Relaxed surfaces of ZnBeSb4 (P41)

Miller indices refer to the conventional cell with roughly a = 5.8 Å, c = 20.5 Å. A slab's termination, or an adsorbate's site, needn't be the most stable one. Unless it was free, the lattice is the bulk crystal's, which may come from another functional.

A (001) slab (4 Be, 16 Sb and 4 Zn atoms), relaxed in r2SCAN with the first 12 atoms held:
24
Lattice="5.8132 0 0 0 5.8132 0 0 0 32.894" pbc="T T F"
Sb 4.835 1.019 12.26
Zn 0.898 4.967 12.43
Sb 5.647 3.11 13.95
Sb 2.862 5.735 13.981
Be 3.777 3.87 15.354
Sb 1.996 2.111 15.514
Sb 4.795 4.835 17.38
Zn 0.846 0.898 17.55
Sb 0.078 2.862 19.101
Sb 2.703 5.647 19.07
Be 1.943 3.777 20.474
Sb 3.702 1.996 20.634
Sb 1.211 1.166 6.965
Zn 5.311 5.209 7.761
Sb 3.07 0.197 8.822
Sb 5.776 2.898 8.848
Be 3.875 2.038 10.232
Sb 2.114 3.82 10.396
Sb 0.992 4.813 22.495
Zn 4.924 0.859 22.674
Sb 2.995 0.031 24.24
Sb 0.129 2.756 24.186
Be 2.313 2.209 25.101
Sb 3.939 3.82 25.948

A (110) slab (12 Be, 48 Sb and 12 Zn atoms), relaxed in r2SCAN with the first 30 atoms held:
72
Lattice="8.2211 0 0 0 20.4795 0 0 0 26.7859" pbc="T T F"
Sb 1.794 7.724 11.311
Sb 2.142 12.875 11.314
Sb 6.142 17.994 11.251
Sb 1.968 2.635 11.361
Sb 6.19 7.755 11.425
Sb 2.317 17.964 11.364
Sb 6.139 12.844 11.599
Sb 4.139 0.914 11.981
Be 8.156 9.128 12.096
Zn 4.073 11.324 12.16
Sb 0.081 19.528 12.186
Be 1.297 4.008 13.327
Sb 7.014 4.168 13.312
Sb 2.699 6.034 13.364
Zn 5.344 6.204 13.356
Sb 5.522 16.274 13.421
Zn 2.877 16.444 13.43
Be 6.924 14.248 13.458
Sb 1.207 14.408 13.474
Zn 4.148 1.084 14.626
Sb 8.14 9.288 14.6
Be 0.065 19.367 14.69
Sb 4.082 11.154 14.805
Sb 2.082 2.604 15.187
Sb 5.905 7.724 15.422
Sb 6.253 12.875 15.424
Sb 2.031 17.994 15.361
Sb 6.079 2.635 15.472
Sb 2.079 7.755 15.535
Sb 6.427 17.964 15.475
Sb 1.844 18.229 7.117
Sb 6.096 8.407 7.18
Sb 5.704 12.458 7.295
Sb 2.994 11.896 7.775
Sb 1.17 0.359 8.084
Sb 3.818 19.961 8.222
Be 4.407 9.907 8.252
Zn 7.097 10.433 8.408
Sb 2.81 3.965 9.014
Sb 6.681 6.28 9.067
Sb 1.549 16.262 9.215
Be 2.89 14.041 9.292
Sb 5.385 14.383 9.319
Zn 1.113 5.879 9.504
Be 5.08 4.463 9.678
Zn 7.233 16.18 9.719
Zn 0.1 1.038 10.467
Sb 4.033 9.308 10.604
Be 4.128 19.38 10.601
Sb 8.188 11.144 10.71
Sb 6.2 2.638 10.978
Sb 2.021 12.878 15.808
Sb 0.033 0.904 16.076
Be 4.093 9.14 16.184
Sb 4.188 19.548 16.181
Zn 8.122 11.278 16.319
Zn 0.988 5.94 17.067
Be 3.141 14.703 17.108
Zn 7.108 16.119 17.281
Be 5.331 3.801 17.494
Sb 2.836 4.143 17.467
Sb 6.672 6.023 17.571
Sb 1.541 16.52 17.718
Sb 5.411 14.205 17.772
Zn 1.124 0.193 18.378
Be 3.814 20.147 18.534
Sb 4.403 9.721 18.564
Sb 7.051 10.598 18.702
Sb 5.227 1.656 19.011
Sb 2.517 2.219 19.491
Sb 2.125 18.647 19.606
Sb 6.377 7.989 19.669

A (104) slab (12 Be, 48 Sb and 12 Zn atoms), relaxed in r2SCAN with the first 24 atoms held:
72
Lattice="5.8132 0 0 0 30.9856 0 0 0 24.1296" pbc="T T F"
Sb 5.647 26.316 10.982
Sb 1.019 15.852 11.123
Sb 5.735 18.471 11.11
Sb 4.835 23.629 11.096
Sb 0.078 2.911 11.169
Zn 0.846 0.412 11.304
Zn 4.915 8.119 11.338
Sb 0.166 10.517 11.251
Be 3.777 27.814 11.533
Be 1.943 4.505 11.595
Sb 2.111 20.134 11.689
Sb 3.817 12.301 11.765
Sb 0.978 6.608 12.443
Sb 4.795 29.877 12.416
Zn 4.967 14.557 12.491
Zn 0.898 22.343 12.456
Be 3.87 18.691 12.746
Be 2.036 10.875 12.807
Sb 1.996 26.6 12.817
Sb 3.702 3.274 12.892
Sb 3.11 16.36 12.928
Sb 2.951 8.568 13.009
Sb 2.703 0.618 13.147
Sb 2.862 23.943 13.113
Sb 5.652 7.493 6.931
Sb 0.039 30.7 6.935
Sb 4.832 28.076 7.129
Sb 0.327 15.192 7.168
Sb 0.967 20.269 7.195
Sb 5.665 22.873 7.37
Zn 0.546 5.198 7.824
Zn 5.273 12.901 7.934
Be 4.127 0.886 8.18
Be 1.617 8.554 8.214
Sb 1.848 24.468 8.233
Sb 4.055 16.584 8.31
Sb 4.765 3.228 8.575
Sb 1.051 10.923 8.608
Zn 4.966 19.008 8.613
Zn 0.854 26.873 8.552
Sb 3.741 7.6 9.04
Be 2.101 15.262 8.991
Be 3.688 23.052 8.967
Sb 2.032 30.918 9.007
Sb 3.015 20.701 9.052
Sb 2.964 12.934 9.166
Sb 2.952 28.291 9.249
Sb 2.694 4.966 9.305
Sb 5.754 14.088 14.931
Sb 4.786 19.326 14.95
Sb 5.677 21.984 14.856
Sb 1.088 11.503 15.003
Sb 0.043 29.574 15.049
Sb 0.114 6.117 15.068
Zn 0.762 27.06 15.106
Zn 4.928 3.663 15.204
Be 3.72 23.358 15.408
Be 1.977 0.057 15.465
Sb 2.068 15.813 15.541
Sb 3.863 7.983 15.625
Sb 1.217 2.293 15.927
Zn 1.205 18.341 15.941
Sb 4.556 25.583 15.87
Zn 4.646 10.539 16.004
Be 2.275 6.178 16.138
Be 3.632 13.997 16.132
Sb 1.955 22.289 16.775
Sb 3.724 29.933 16.836
Sb 3.01 4.056 17.012
Sb 2.74 27.258 16.972
Sb 2.855 11.982 17.173
Sb 3.017 19.707 17.184

A (112) slab (12 Be, 48 Sb and 12 Zn atoms), relaxed in r2SCAN with the first 24 atoms held:
72
Lattice="8.2211 0 0 0 22.068 0 0 0 24.2639" pbc="T T F"
Sb 4.029 5.107 10.955
Be 0.065 15.959 10.979
Sb 1.794 3.349 11.135
Sb 2.031 14.435 11.09
Sb 6.427 14.364 11.184
Sb 6.19 3.336 11.252
Be 1.297 21.218 11.622
Be 2.813 10.135 11.743
Zn 4.148 18.021 11.738
Sb 7.014 21.372 11.667
Sb 8.193 6.762 11.84
Sb 5.317 10.278 11.818
Sb 2.699 1.016 12.411
Be 8.156 4.36 12.386
Zn 5.344 1.177 12.466
Sb 1.412 12.029 12.464
Zn 6.988 12.184 12.535
Sb 4.192 15.509 12.53
Sb 2.082 19.222 12.824
Sb 0.029 17.317 13.034
Sb 2.142 8.128 13.056
Sb 6.079 19.145 13.1
Zn 4.073 6.374 13.263
Sb 6.139 7.994 13.309
Sb 7.834 6.731 6.976
Sb 6.192 15.912 7.07
Sb 2.202 15.972 7.08
Sb 5.646 4.944 7.154
Sb 2.814 0.915 7.666
Sb 4.092 8.456 7.824
Be 4.177 17.093 7.773
Sb 1.695 5.303 8.001
Sb 1.218 11.908 8.304
Be 5.069 0.966 8.453
Sb 6.736 2.721 8.528
Zn 8.22 19.423 8.527
Zn 1.197 2.774 8.589
Be 3.979 6.12 8.632
Be 7.085 11.773 8.62
Sb 5.511 13.625 8.61
Zn 2.865 13.926 8.557
Sb 0.072 16.875 8.696
Sb 6.125 20.889 8.995
Sb 6.263 9.557 9.236
Sb 4.129 18.943 9.284
Sb 2.015 20.826 9.285
Zn 0.074 7.82 9.445
Sb 2.087 9.525 9.484
Sb 8.123 3.578 14.692
Be 4.198 14.336 14.748
Sb 6.157 12.86 14.942
Sb 5.964 1.764 14.972
Sb 2.255 12.878 15.013
Sb 2.018 1.771 15.086
Be 5.376 19.861 15.447
Zn 0.145 16.363 15.516
Sb 2.847 19.823 15.507
Be 4.028 3.007 15.627
Be 6.876 8.441 15.644
Sb 4.082 5.373 15.678
Sb 1.157 8.645 15.664
Zn 2.983 10.495 15.79
Zn 0.882 21.53 15.799
Sb 5.532 10.399 16.164
Sb 6.133 17.686 16.16
Zn 8.123 5.414 16.524
Sb 0.06 13.921 16.46
Sb 4.121 15.968 16.634
Sb 6.648 21.63 16.578
Sb 1.922 17.643 17.021
Sb 6.029 6.725 17.24
Sb 2.117 6.548 17.332
